Cubic NaAg3HfSe4 from first principles

NaAg3HfSe4 was built from NaAg3TiSe4 (P-43m; itself a constructed crystal) by replacing Ti by Hf.

We optimised the atoms and lattice with plane-wave r2SCAN in our DFT code, keeping the symmetry. We then ran G0W0@HSE06 (VASP) on the result. For comparison we relaxed it with PBEsol (VASP) and the machine-learned potential PET-OMAD-S.

Computing times, on virtual CPUs of a shared AMD EPYC server
Method | k-points | One run
r2SCAN (our DFT code) | 4×4×4 | 30 s on 1 CPU
PBEsol (VASP) | 4×4×4 | not given
SCAN (VASP) | 4×4×4 | not given
MS1 (VASP) | 4×4×4 | not given
HSE06 (VASP) | 3×3×3 | not given
HISS (our DFT code) | 3×3×3 | 59 s on 2 CPUs
G0W0@HSE06 (VASP) | 2×2×2 | not given
evGW0@r2SCAN (VASP) | 2×2×2 | not given
G0W0+BSE (VASP) | 6×6×6 | not given
PET-OMAD-S | n/a | under 1 s on 1 CPU
One run is the wall time to compute the 9-atom cell from scratch, at fixed geometry with those k-points, plus any analysis of its bands, orbitals and charges, which differs between methods. The time of a method with +BSE in its name includes its semilocal bands and screening, but not the run whose gap it borrows.

The G0W0@HSE06 gap is rough, as its basis and k-mesh aren't fully converged.

The crystal is cubic (P-43m). Its primitive cell in POSCAR format:
NaAg3HfSe4
1.0
6.3114 0 0
0 6.3114 0
0 0 6.3114
Na Hf Se Ag
1 1 4 3
Direct
0 0 0
0.5 0.5 0.5
0.2677 0.2677 0.2677
0.2677 0.7323 0.7323
0.7323 0.7323 0.2677
0.7323 0.2677 0.7323
0 0.5 0.5
0.5 0 0.5
0.5 0.5 0

Na has 4 Se at 2.93 Å.

At 0 K, r2SCAN finds no imaginary vibration at the zone centre.

Property | r2SCAN | G0W0@HSE06 | PBEsol | PET-OMAD-S
Band gap (eV) | 1.55 | 2.43 | 1.09 | n/a
Formation energy (eV/atom) | −0.808 | n/a | −0.665 | −0.651
Volume per atom (Å³) | 27.93 | n/a | 26.79 | 26.88
Mean static permittivity | 6.9 | n/a | 7.3 | n/a
Bulk modulus (GPa) | n/a | n/a | 36 | 33
Harmonic-mean electron mass (m_e) | 0.285 | n/a | 0.243 | n/a
Harmonic-mean hole mass (m_e) | 0.67 | n/a | 0.60 | n/a

In r2SCAN the gap is indirect; the valence edge is mainly Se p and Ag d; the conduction edge is mainly Ag s, Se s and Na s. The self-consistent evGW0@r2SCAN in the program VASP gives a band gap of 2.21 eV. Excitons were added by the Bethe-Salpeter equation (G0W0+BSE, in VASP), on r2SCAN bands moved rigidly to the gap of G0W0@HSE06. The equation's k-mesh and limited bands can put its refractive index 5% off, or 10% near the absorption edge. Too narrow a borrowed gap puts the excitons too low by as much, and an index too high. In G0W0+BSE, the mean refractive index at 589 nm is 2.54.